Relaxed structures from a DFT study of an adlayer of N(CH3)2 on Al/Co-terminated CoAl(110)

They can include metastable forms and reference structures, such as a clean host or a free molecule. Learned potentials proposed many of the starting structures, and made any amorphous part.

A slab (Al32C12Co32H36N6), relaxed in rev-vdW-DF2 with the first 32 atoms held:
118
Lattice="9.8332 0 0 -3.2777 9.2708 0 0 0 25" pbc="T T F"
Al 0 0 6
Co 2.458 0 6
Al 4.917 0 6
Co 7.375 0 6
Co -0.819 2.318 6
Al 1.639 2.318 6
Co 4.097 2.318 6
Al 6.555 2.318 6
Al -1.639 4.635 6
Co 0.819 4.635 6
Al 3.278 4.635 6
Co 5.736 4.635 6
Co -2.458 6.953 6
Al 0 6.953 6
Co 2.458 6.953 6
Al 4.917 6.953 6
Co 0.819 1.159 8.007
Al 3.278 1.159 8.007
Co 5.736 1.159 8.007
Al 8.194 1.159 8.007
Al 0 3.477 8.007
Co 2.458 3.477 8.007
Al 4.917 3.477 8.007
Co 7.375 3.477 8.007
Co -0.819 5.794 8.007
Al 1.639 5.794 8.007
Co 4.097 5.794 8.007
Al 6.555 5.794 8.007
Al -1.639 8.112 8.007
Co 0.819 8.112 8.007
Al 3.278 8.112 8.007
Co 5.736 8.112 8.007
Co 7.365 6.965 9.946
Al 0.008 0.024 10.016
Co 2.47 0.013 10.021
Al 4.924 0.027 10.041
Al 1.63 2.296 10.021
Al 6.548 2.288 10.033
Co 9.007 2.306 10.022
Co 0.832 4.626 9.954
Al 3.301 4.644 10.021
Co 5.737 4.627 10.002
Al -1.608 4.661 9.989
Al -0.025 6.93 9.995
Al 4.892 6.941 10.016
Co 2.455 6.961 10.014
Co 4.099 2.314 10.073
Co 4.09 9.268 10.067
Al -0.007 3.506 11.945
Co 2.372 3.531 11.92
Co 7.397 3.535 11.877
Al 1.561 5.795 11.923
Al 6.641 5.79 11.898
Co 0.814 8.042 11.903
Al -1.636 8.086 11.926
Co 5.819 8.057 11.909
Al 4.978 3.493 12.048
Al 8.225 1.108 12.077
Al 3.228 1.199 12.097
Co 4.109 5.786 12.148
Al 3.24 8.071 12.073
Co 0.811 1.163 12.176
Co 5.732 1.154 12.253
Co -0.836 5.808 12.57
H 7.036 3.709 13.432
H 0.234 7.983 13.418
H 2.784 3.04 13.556
H 5.485 8.509 13.557
N 4.232 0.842 13.705
N 7.276 1.504 13.732
N 4.473 4.381 13.7
N 3.789 7.168 13.729
C 7.61 2.883 14.033
H 2.415 4.775 14.034
H 5.86 6.756 13.98
C 0.912 8.705 14.046
N 0.929 1.106 14.075
H 8.678 3.082 14.125
C 3.145 3.978 14.12
C 5.136 7.554 14.104
H 1.911 8.357 14.242
H -1.886 8.334 14.283
H 0.702 3.142 14.457
H 6.324 4.95 14.485
N -0.859 5.799 14.489
H 1.972 6.588 14.595
C 5.318 4.729 14.837
H 1.01 4.876 14.784
H 4.916 2.46 14.859
C 2.999 6.786 14.902
C -2.123 9.215 14.888
C 7.341 0.8 15.012
C 4.396 1.52 14.991
C 0.788 2.202 14.996
H 7.19 3.179 15.013
H 7.13 6.726 15.003
H 0.327 8.522 14.971
H 3.54 9.122 14.962
H 3.111 3.631 15.166
H 5.206 7.876 15.157
H 8.382 0.631 15.323
C 0.178 5.277 15.348
H 4.993 5.597 15.416
H 3.35 5.901 15.435
H 3.425 1.679 15.485
C -1.837 6.261 15.453
H -2.994 8.961 15.53
H 1.984 0.112 15.608
H 5.383 3.906 15.571
H 4.987 0.897 15.676
H -0.097 2.091 15.659
H 1.649 2.276 15.697
H 2.982 7.592 15.662
H 6.877 1.405 15.809
H -0.213 4.47 16.009
H 0.563 6.059 16.043
H 7.651 5.426 16.105
H -1.383 7.002 16.151

A slab (Al32C14Co32H42N7), relaxed in rev-vdW-DF2 with the first 32 atoms held:
127
Lattice="9.8332 0 0 -3.2777 9.2708 0 0 0 25" pbc="T T F"
Al 0 0 6
Co 2.458 0 6
Al 4.917 0 6
Co 7.375 0 6
Co -0.819 2.318 6
Al 1.639 2.318 6
Co 4.097 2.318 6
Al 6.555 2.318 6
Al -1.639 4.635 6
Co 0.819 4.635 6
Al 3.278 4.635 6
Co 5.736 4.635 6
Co -2.458 6.953 6
Al 0 6.953 6
Co 2.458 6.953 6
Al 4.917 6.953 6
Co 0.819 1.159 8.007
Al 3.278 1.159 8.007
Co 5.736 1.159 8.007
Al 8.194 1.159 8.007
Al 0 3.477 8.007
Co 2.458 3.477 8.007
Al 4.917 3.477 8.007
Co 7.375 3.477 8.007
Co -0.819 5.794 8.007
Al 1.639 5.794 8.007
Co 4.097 5.794 8.007
Al 6.555 5.794 8.007
Al -1.639 8.112 8.007
Co 0.819 8.112 8.007
Al 3.278 8.112 8.007
Co 5.736 8.112 8.007
Al 3.253 4.639 9.913
Al -0.014 0.04 10.019
Co 2.476 0.001 10.041
Al 1.653 2.34 9.972
Co 4.132 2.327 10.028
Al 6.571 2.315 10.028
Co 5.725 4.597 9.977
Al -1.636 4.662 10.045
Co 0.808 4.661 10.045
Co 2.439 6.943 10.04
Al 4.863 6.933 10.015
Al -0.003 6.952 9.98
Co 7.351 6.98 9.992
Co 4.12 9.243 9.98
Al 1.672 9.265 10.043
Co -0.82 2.323 10.067
Co 6.379 0.846 11.912
Co 2.551 3.481 11.925
Co 3.98 5.513 11.896
Al 6.44 5.78 11.891
Co 1.006 7.868 11.927
Co 5.638 8.163 11.934
Co 0.967 1.289 11.996
Co 7.351 3.465 12.02
Al -0.09 3.565 12.03
Co -0.648 5.979 12.016
Al -1.807 8.165 12.032
Al 3.488 1.194 12.054
Al 3.299 7.757 12.533
H 1.74 0.469 13.033
Al 4.965 3.596 13.021
Al 8.648 1.014 13.12
H 3.232 4.637 13.054
H 6.376 1.715 13.215
C 1.469 2.725 13.307
H 7.732 4.377 13.318
H 0.503 8.678 13.325
Al 1.552 5.614 13.433
N -1.091 7.206 13.556
N 4.284 1.823 13.785
N 0.712 3.831 13.82
H 5.695 7.846 13.764
H 5.498 0.075 13.941
C 5.564 1.155 13.916
C 0.003 7.987 14.102
H 1.827 2.145 14.152
H 7.586 2.678 14.245
C 7.29 3.741 14.248
H 7.068 6.17 14.336
H 5.174 6.245 14.364
N 3.651 7.711 14.419
N 5.943 4.027 14.612
C 4.995 7.311 14.568
H 0.771 7.419 14.631
H 0.863 0.023 14.697
C -1.839 6.644 14.677
H 6.058 1.474 14.841
H -0.386 8.745 14.809
H 7.998 4.184 14.949
H 3.635 4.903 15.047
N 8.844 0.955 15.071
C 3.706 1.935 15.145
H -0.276 2.717 15.223
C 0.338 3.61 15.211
H -1.245 5.888 15.198
H 3.158 2.869 15.268
H 3.031 1.107 15.399
N 1.788 5.845 15.384
H -2.09 7.418 15.417
C 0.279 0.423 15.532
H 5.421 7.592 15.543
H -0.203 4.457 15.624
C 3.101 8.247 15.646
H 2.014 8.336 15.622
H 1.223 3.451 15.842
H 4.516 1.927 15.89
C 2.981 5.215 15.867
H 3.501 9.235 15.853
H 0.891 1.194 16.049
C 5.843 4.294 16.048
H 7.203 1.857 16.133
C 8.202 1.438 16.291
H 5.889 5.377 16.286
H 6.686 8.889 16.284
H 0.111 6.769 16.356
H 4.92 3.906 16.494
H 2.761 4.324 16.504
H 3.582 5.877 16.526
H 3.36 7.625 16.519
H 6.677 3.819 16.594
C 1.024 6.199 16.565
H 8.8 2.232 16.792
H 8.117 0.63 17.044
H 0.724 5.305 17.161
H 1.631 6.816 17.259

A slab (Al32C14Co32H42N7), relaxed in rev-vdW-DF2 with the first 32 atoms held:
127
Lattice="9.8332 0 0 -3.2777 9.2708 0 0 0 25" pbc="T T F"
Al 0 0 6
Co 2.458 0 6
Al 4.917 0 6
Co 7.375 0 6
Co -0.819 2.318 6
Al 1.639 2.318 6
Co 4.097 2.318 6
Al 6.555 2.318 6
Al -1.639 4.635 6
Co 0.819 4.635 6
Al 3.278 4.635 6
Co 5.736 4.635 6
Co -2.458 6.953 6
Al 0 6.953 6
Co 2.458 6.953 6
Al 4.917 6.953 6
Co 0.819 1.159 8.007
Al 3.278 1.159 8.007
Co 5.736 1.159 8.007
Al 8.194 1.159 8.007
Al 0 3.477 8.007
Co 2.458 3.477 8.007
Al 4.917 3.477 8.007
Co 7.375 3.477 8.007
Co -0.819 5.794 8.007
Al 1.639 5.794 8.007
Co 4.097 5.794 8.007
Al 6.555 5.794 8.007
Al -1.639 8.112 8.007
Co 0.819 8.112 8.007
Al 3.278 8.112 8.007
Co 5.736 8.112 8.007
Al 4.914 0.028 9.945
Co 2.447 0.005 10.048
Al 9.818 0.017 9.969
Al 1.637 2.32 10.021
Al 6.567 2.311 10.017
Al -1.619 4.618 10.023
Co 0.805 4.614 10.017
Co 5.714 4.593 10.012
Al 3.299 4.655 10.002
Al -0.015 6.945 9.973
Al 4.904 6.939 10.007
Co -2.459 6.959 9.973
Co 2.493 6.974 9.981
Co 7.368 0.004 10.059
Co -0.812 2.319 10.071
Co 4.082 2.338 10.068
Co 0.908 8.112 11.778
Co 0.761 1.145 11.921
Co 5.729 1.121 11.882
Co 2.588 3.486 11.917
Al 6.577 5.724 11.874
Al 1.649 5.821 11.871
Co 5.837 8.092 11.855
Co 7.489 3.36 11.974
Co -0.743 5.814 11.97
Co 4.123 5.77 12.104
Al -1.621 8.047 12.1
Al 3.406 8.147 12.202
Al 3.198 1.132 12.273
Al 0.054 3.536 12.403
Al 5 3.502 12.477
Al 8.183 1.122 12.96
H 2.733 4.301 13.322
H 6.244 8.692 13.296
H 5.508 1.632 13.362
H 1.15 1.652 13.413
H 7.605 3.762 13.592
N -1.349 6.882 13.661
H 5.442 7.071 13.823
H 1.975 8.999 13.771
C 4.983 0.765 13.992
H 1.543 5.727 13.965
H 6.72 5.691 13.993
N 3.667 6.014 14.011
H 2.071 7.391 13.986
C 5.46 8.136 14.001
N 4.144 8.745 14.04
C 2.157 3.669 14.137
N 3.593 0.97 14.18
H 2.526 2.638 14.152
N 0.75 3.894 14.184
H 0.325 8.042 14.19
H 1.048 0.057 14.403
C 0.741 1.123 14.358
C 6.953 3.21 14.38
N 5.565 3.469 14.361
C 2.347 6.392 14.362
H 7.181 2.132 14.469
C 7.567 6.152 14.521
N 9.227 1.432 14.628
C -0.342 7.298 14.624
H 5.546 1.052 14.874
H 6.042 8.324 14.912
H 2.669 4.162 14.976
H -1.724 5.342 15.016
H 0.207 6.441 15.008
H 1.387 1.638 15.074
H 5.346 5.343 15.061
C 4.419 5.866 15.243
H 7.436 3.628 15.286
H 7.162 6.798 15.322
C 3.66 8.812 15.445
H 2.183 6.39 15.455
H -0.847 7.742 15.498
C 3.282 0.839 15.608
C 0.359 4.057 15.568
H 2.702 8.306 15.599
C 5.143 3.226 15.73
H -0.709 3.904 15.73
H 2.451 0.163 15.818
H 6.82 0.567 15.803
H 4.643 6.806 15.754
H 4.065 3.29 15.865
H 0.636 5.048 15.976
H 3.832 5.287 15.978
C 9.069 1.309 16.067
H 3.02 1.796 16.097
H 5.463 2.234 16.107
H 4.377 8.357 16.134
H 4.147 0.43 16.157
H 0.894 3.335 16.212
H 9.111 0.263 16.444
H 8.138 1.759 16.442
H 5.616 3.952 16.427
H 0.069 1.809 16.591

A slab (Al32C16Co32H48N8), relaxed in rev-vdW-DF2 with the first 32 atoms held:
136
Lattice="9.8332 0 0 -3.2777 9.2708 0 0 0 25" pbc="T T F"
Al 0 0 6
Co 2.458 0 6
Al 4.917 0 6
Co 7.375 0 6
Co -0.819 2.318 6
Al 1.639 2.318 6
Co 4.097 2.318 6
Al 6.555 2.318 6
Al -1.639 4.635 6
Co 0.819 4.635 6
Al 3.278 4.635 6
Co 5.736 4.635 6
Co -2.458 6.953 6
Al 0 6.953 6
Co 2.458 6.953 6
Al 4.917 6.953 6
Co 0.819 1.159 8.007
Al 3.278 1.159 8.007
Co 5.736 1.159 8.007
Al 8.194 1.159 8.007
Al 0 3.477 8.007
Co 2.458 3.477 8.007
Al 4.917 3.477 8.007
Co 7.375 3.477 8.007
Co -0.819 5.794 8.007
Al 1.639 5.794 8.007
Co 4.097 5.794 8.007
Al 6.555 5.794 8.007
Al -1.639 8.112 8.007
Co 0.819 8.112 8.007
Al 3.278 8.112 8.007
Co 5.736 8.112 8.007
Al -0.007 0.033 9.94
Al 3.27 4.668 9.94
Al 4.907 0.004 9.974
Co 7.374 0.019 10.044
Al 1.627 2.32 10.002
Co 4.081 2.321 10.034
Al 6.54 2.317 9.969
Co 9.009 2.316 10.04
Al 8.184 4.639 9.974
Co 0.819 4.655 10.044
Al -0.016 6.952 9.969
Co 2.454 6.952 10.04
Al 4.905 6.955 10.002
Co 7.359 6.956 10.034
Co 5.711 4.617 10.075
Co -0.845 9.253 10.075
Co 7.473 3.347 11.84
Co 2.701 3.472 11.817
Co 0.917 7.982 11.84
Co 5.979 8.107 11.817
Co 0.808 1.091 11.908
Co 5.773 1.163 11.869
Co 4.086 5.726 11.908
Co -0.782 5.798 11.869
Al 0.113 3.518 12.124
Al 3.391 8.154 12.124
Al 3.26 1.102 12.162
Al 6.537 5.737 12.162
Al 5.029 3.442 12.59
Al -1.527 8.077 12.59
Al 8.064 1.222 12.964
Al 1.508 5.857 12.965
H 2.966 4.359 13.097
H 6.243 8.994 13.098
H 0.842 1.943 13.271
H 4.12 6.577 13.271
H 5.698 1.568 13.397
H -0.856 6.202 13.397
H 2.418 2.608 13.742
H 7.266 3.263 13.685
H 5.695 7.243 13.742
H 0.71 7.899 13.686
H -1.292 4.383 13.759
H 1.986 9.019 13.759
C 2.259 3.674 13.852
N 0.894 4.129 13.911
C 5.536 8.309 13.852
N 4.171 8.764 13.911
C 5.02 0.784 14.002
N 3.659 1.1 14.037
C -1.535 5.419 14.002
N 6.938 5.735 14.037
H 0.988 0.38 14.326
C 0.581 1.399 14.261
H 4.265 5.016 14.327
C 3.859 6.035 14.262
N 9.057 1.608 14.593
N 5.39 3.402 14.609
N 2.501 6.244 14.593
N -1.166 8.037 14.609
C 6.762 3.082 14.671
H 2.842 3.974 14.723
C 0.206 7.718 14.671
H 6.119 8.609 14.723
H 1.22 1.995 14.906
H 6.939 2.023 14.92
H 4.498 6.631 14.907
H 0.384 6.659 14.92
H 5.497 1.016 14.952
H -1.058 5.651 14.952
C 0.443 4.08 15.324
C 3.72 8.716 15.324
C 3.19 1.229 15.401
H -0.521 3.583 15.39
H 7.343 3.654 15.418
C 6.468 5.864 15.401
H 2.756 8.22 15.39
H 0.787 8.289 15.418
H 2.301 0.647 15.562
H 5.579 5.282 15.561
H 2.953 2.255 15.7
H 6.231 6.89 15.7
H 6.927 0.429 15.792
H 0.372 5.064 15.792
H 1.161 3.511 15.932
H 4.438 8.147 15.932
C 8.981 1.429 16.042
C 4.987 3.319 16.007
C 2.425 6.065 16.043
C -1.569 7.954 16.007
H 3.942 0.855 16.11
H 7.22 5.491 16.11
H 3.975 3.685 16.21
H -2.581 8.32 16.21
H 9.048 0.377 16.38
H 5.071 2.298 16.425
H 2.492 5.013 16.381
H -1.485 6.933 16.425
H 8.067 1.85 16.485
H 0.001 1.934 16.534
H 1.511 6.485 16.486
H 3.278 6.57 16.535
H 5.665 3.917 16.65
H -0.891 8.552 16.65

A slab (Al32C16Co32H48N8), relaxed in rev-vdW-DF2 with the first 32 atoms held:
136
Lattice="9.8332 0 0 -3.2777 9.2708 0 0 0 25" pbc="T T F"
Al 0 0 6
Co 2.458 0 6
Al 4.917 0 6
Co 7.375 0 6
Co -0.819 2.318 6
Al 1.639 2.318 6
Co 4.097 2.318 6
Al 6.555 2.318 6
Al -1.639 4.635 6
Co 0.819 4.635 6
Al 3.278 4.635 6
Co 5.736 4.635 6
Co -2.458 6.953 6
Al 0 6.953 6
Co 2.458 6.953 6
Al 4.917 6.953 6
Co 0.819 1.159 8.007
Al 3.278 1.159 8.007
Co 5.736 1.159 8.007
Al 8.194 1.159 8.007
Al 0 3.477 8.007
Co 2.458 3.477 8.007
Al 4.917 3.477 8.007
Co 7.375 3.477 8.007
Co -0.819 5.794 8.007
Al 1.639 5.794 8.007
Co 4.097 5.794 8.007
Al 6.555 5.794 8.007
Al -1.639 8.112 8.007
Co 0.819 8.112 8.007
Al 3.278 8.112 8.007
Co 5.736 8.112 8.007
Al 0.018 6.922 9.931
Co 2.464 6.961 9.91
Al 0.002 0.032 9.998
Al 1.615 2.313 9.967
Co 4.118 2.353 10.036
Al -1.622 4.634 10.031
Co 0.834 4.606 10.023
Co 5.802 4.6 9.992
Al 3.302 4.684 10.002
Co -2.423 6.982 9.996
Co -0.854 9.255 10.011
Al 1.626 9.255 9.973
Al 6.528 2.279 10.095
Co 8.966 2.301 10.095
Al 4.941 6.907 10.068
Co 4.097 9.255 10.099
Co 0.757 7.984 11.813
Co 2.443 3.391 11.929
H 3.12 4.829 11.903
Co -0.604 5.88 11.93
Co 5.914 8.176 11.921
Al 3.291 1.092 11.967
Co 0.904 1.255 12.05
Al 6.701 5.86 11.997
Al 3.257 7.798 11.962
Co 5.615 0.959 12.057
Al -0.224 3.545 12.111
Co 7.165 3.49 12.079
Co 4.688 4.41 12.148
Al 8.021 1.133 12.46
Al -1.502 8.136 12.637
H 3.832 3.175 12.704
H -3.004 9.259 12.732
H 0.312 6.739 12.967
H 6.349 0.108 13.051
Al 1.529 5.295 13.343
C 1.803 2.448 13.395
N 3.077 6.527 13.443
H 7.573 3.102 13.517
H 5.364 7.806 13.499
N 0.457 2.531 13.607
C 4.214 5.581 13.699
C 4.815 1.042 13.776
Al 5.83 3.653 14.13
H 5.054 6.141 14.126
H 4.459 0.107 14.241
N 7.975 0.428 14.282
H 2.387 2.139 14.272
C 5.47 8.515 14.42
H 3.858 4.932 14.517
H -1.472 5.765 14.54
N -1.407 7.9 14.512
H 6.787 6.539 14.647
H 3.194 8.316 14.602
H 6.54 8.669 14.598
N 4.912 2.027 14.661
C 2.726 7.335 14.653
H 1.64 7.503 14.684
H 8.73 2.382 14.923
C -0.028 2.364 14.955
C -1.992 6.651 14.954
H 2.418 0.521 15.204
N 1.415 4.963 15.208
H 5.084 7.86 15.226
H 0.329 1.439 15.423
H 2.998 3.574 15.391
H 0.307 3.245 15.507
C 7.521 0.811 15.604
H 7.029 1.783 15.598
H 0.12 6.568 15.614
H 3.01 6.831 15.583
C -1.146 8.81 15.596
N 6.19 4.412 15.821
H 6.806 0.085 16.031
C 2.291 4.138 16.005
C 4.595 1.73 16.074
H 8.137 3.604 16.059
C 0.681 5.795 16.137
H -1.983 6.569 16.051
H 4.536 5.711 16.152
H 4.831 0.687 16.322
H 8.354 0.875 16.337
H 3.533 1.906 16.293
H -0.324 8.468 16.261
H -2.03 8.967 16.259
H 1.744 3.399 16.64
C 7.305 3.987 16.648
H 5.178 2.397 16.721
H 2.871 4.747 16.724
C 5.377 5.253 16.673
H -0.025 5.204 16.76
H 1.37 6.307 16.845
H 5.987 6.08 17.102
H 7.7 4.84 17.235
H 7.024 3.212 17.401
H 4.965 4.696 17.548
H 4.531 7.945 17.996
N 2.538 8.357 18.179
H 0.609 7.769 18.706
C 3.659 8.014 18.66
H 4.268 0.194 19.029
C 1.4 8.443 19.072
H 3.812 7.771 19.73
H 1.639 8.19 20.123
